Relaxed structures: I41/amd Sn(110) on Pm-3m FeRh(110)

4 cells of Sn(110) on 4 of FeRh(110), with [1-1-1] along [1-10]; the film is strained by +0.5% and −4.7% in the plane and +2.1% along its normal. The learned potential PET-MAD placed the film on the substrate, for up to three pairs of terminations. DFT then relaxed up to 6 Å on each side of the interface, with the rest of the substrate held and the rest of the film rigid, and the same atoms of each slab alone.

The interface (Fe24Rh24Sn24), relaxed in r2SCAN+rVV10:
72
Lattice="0 4.2205 0 -11.9375 0 0 0 0 38.4" pbc="T T F"
Rh -10.445 0 7.495
Rh -7.461 0 7.495
Rh -4.477 0 7.495
Rh -1.492 0 7.495
Fe -8.953 2.11 7.495
Fe -5.969 2.11 7.495
Fe -2.984 2.11 7.495
Fe 0 2.11 7.495
Fe -8.953 0 9.605
Fe -5.969 0 9.605
Fe -2.984 0 9.605
Fe 0 0 9.605
Rh -10.445 2.11 9.605
Rh -7.461 2.11 9.605
Rh -4.477 2.11 9.605
Rh -1.492 2.11 9.605
Rh -10.445 0 11.716
Rh -7.461 0 11.716
Rh -4.477 0 11.716
Rh -1.492 0 11.716
Fe -8.953 2.11 11.716
Fe -5.969 2.11 11.716
Fe -2.984 2.11 11.716
Fe 0 2.11 11.716
Fe -8.946 0.001 13.836
Fe -5.97 0.001 13.844
Fe -2.991 0.002 13.835
Fe 0 0.001 13.825
Rh -10.434 2.112 13.809
Rh -7.451 2.109 13.831
Rh -4.487 2.114 13.83
Rh -1.503 2.111 13.807
Rh -10.446 0.007 15.911
Rh -4.479 0.01 15.944
Rh -1.491 0 15.91
Fe -8.936 2.112 15.934
Fe -3.001 2.115 15.928
Fe 0 2.114 15.877
Rh -7.46 4.218 15.948
Fe -5.97 2.114 15.988
Rh -10.471 2.099 17.897
Rh -1.47 2.129 17.894
Rh -7.486 2.085 18.006
Rh -4.449 2.145 17.999
Fe -9.031 0.008 18.138
Fe -5.962 0.004 18.088
Fe -2.908 0.001 18.142
Fe -0.002 0.004 18.177
Sn -4.471 0.52 20.278
Sn -7.459 3.753 20.273
Sn -1.392 1.369 20.372
Sn -10.528 2.906 20.369
Sn -7.46 1.652 22.402
Sn -4.47 2.62 22.404
Sn -10.4 0.723 22.463
Sn -1.532 3.553 22.463
Sn -5.97 0.023 24.485
Sn -2.978 1.059 24.51
Sn -0.001 2.134 24.549
Sn -8.96 3.209 24.509
Sn -11.929 0.025 26.603
Sn -8.944 1.08 26.603
Sn -5.96 2.135 26.603
Sn -2.976 3.19 26.603
Sn -4.477 0.545 28.72
Sn -1.493 1.601 28.72
Sn -10.446 2.656 28.72
Sn -7.462 3.711 28.72
Sn -10.434 0.545 30.803
Sn -7.45 1.6 30.803
Sn -4.465 2.655 30.803
Sn -1.481 3.711 30.803

The strained slab of I41/amd Sn(110) alone (Sn24), relaxed in r2SCAN+rVV10:
24
Lattice="0 4.2205 0 -11.9375 0 0 0 0 24" pbc="T T F"
Sn -4.367 0.499 6.743
Sn -1.391 1.562 6.733
Sn -10.333 2.605 6.745
Sn -7.356 3.672 6.733
Sn -10.461 0.491 8.825
Sn -7.48 1.552 8.814
Sn -4.492 2.608 8.822
Sn -1.511 3.668 8.815
Sn -5.923 0.01 10.935
Sn -2.935 1.065 10.936
Sn -11.894 2.124 10.932
Sn -8.905 3.175 10.936
Sn -11.928 0.011 13.066
Sn -8.944 1.066 13.066
Sn -5.96 2.121 13.066
Sn -2.975 3.176 13.066
Sn -4.477 0.532 15.184
Sn -1.493 1.587 15.184
Sn -10.446 2.642 15.184
Sn -7.461 3.697 15.184
Sn -10.434 0.531 17.267
Sn -7.449 1.587 17.267
Sn -4.465 2.642 17.267
Sn -1.48 3.697 17.267
